Relaxed crystal structures

MgHgTe2 (R-3m), relaxed in r2SCAN+rVV10:
{"group": "R-3m", "cell": {"a": 4.47, "c": 24.367}, "sites": [["Hg", "3a", 0, 0, 0], ["Mg", "3b", 0, 0, 0.5], ["Te", "6c", 0, 0, 0.1079]]}

Th2HgTe (Fm-3m), relaxed in r2SCAN+rVV10:
{"group": "Fm-3m", "cell": {"a": 7.655}, "sites": [["Th", "8c", 0.25, 0.25, 0.25], ["Hg", "4a", 0, 0, 0], ["Te", "4b", 0.5, 0.5, 0.5]]}

Th2HgTe (I4/mmm), relaxed in r2SCAN+rVV10:
{"group": "I4/mmm", "cell": {"a": 5.186, "c": 8.297}, "sites": [["Th", "4d", 0, 0.5, 0.25], ["Hg", "2a", 0, 0, 0], ["Te", "2b", 0, 0, 0.5]]}

Hg2Cd2TeSe3 (C2), relaxed in r2SCAN+rVV10:
{"group": "I2", "cell": {"a": 12.45, "b": 6.217, "c": 6.221, "beta": 89.85}, "sites": [["Cd", "4c", 0.8677, 0.991, 0.7341], ["Hg", "4c", 0.8742, 0.5136, 0.2515], ["Te", "2a", 0, 0.2425, 0], ["Se", "2b", 0.5, 0.2552, 0], ["Se", "4c", 0.7506, 0.2566, 0.4999]]}

Hg2Cd2TeSe3 (P-4m2), relaxed in r2SCAN+rVV10:
{"group": "P-4m2", "cell": {"a": 4.421, "c": 12.351}, "sites": [["Te", "1a", 0, 0, 0], ["Cd", "2g", 0, 0.5, 0.1385], ["Se", "2f", 0.5, 0.5, 0.2576], ["Hg", "2g", 0, 0.5, 0.6207], ["Se", "1d", 0, 0, 0.5]]}

Hg2Zn2TeSe3 (C2), relaxed in r2SCAN+rVV10:
{"group": "I2", "cell": {"a": 11.835, "b": 6.012, "c": 6.026, "beta": 89.38}, "sites": [["Zn", "4c", 0.8674, 0.991, 0.7344], ["Hg", "4c", 0.8748, 0.5139, 0.2522], ["Te", "2a", 0, 0.2156, 0], ["Se", "2b", 0.5, 0.2819, 0], ["Se", "4c", 0.7508, 0.2534, 0.5282]]}
